Relaxed crystal structures

Fe2WO6 (P42/mnm), relaxed in r2SCAN:
{"group": "P4_2/mnm", "cell": {"a": 4.62, "c": 8.943}, "sites": [["Fe", "4e", 0, 0, 0.3343], ["W", "2a", 0, 0, 0], ["O", "4f", 0.2944, 0.2944, 0], ["O", "8j", 0.3035, 0.3035, 0.3408]]}

Bi2FeO6 (P42/mnm), relaxed in r2SCAN:
{"group": "P4_2/mnm", "cell": {"a": 4.873, "c": 9.886}, "sites": [["Bi", "4e", 0, 0, 0.3336], ["Fe", "2a", 0, 0, 0], ["O", "4f", 0.2935, 0.2935, 0], ["O", "8j", 0.3126, 0.3126, 0.3429]]}
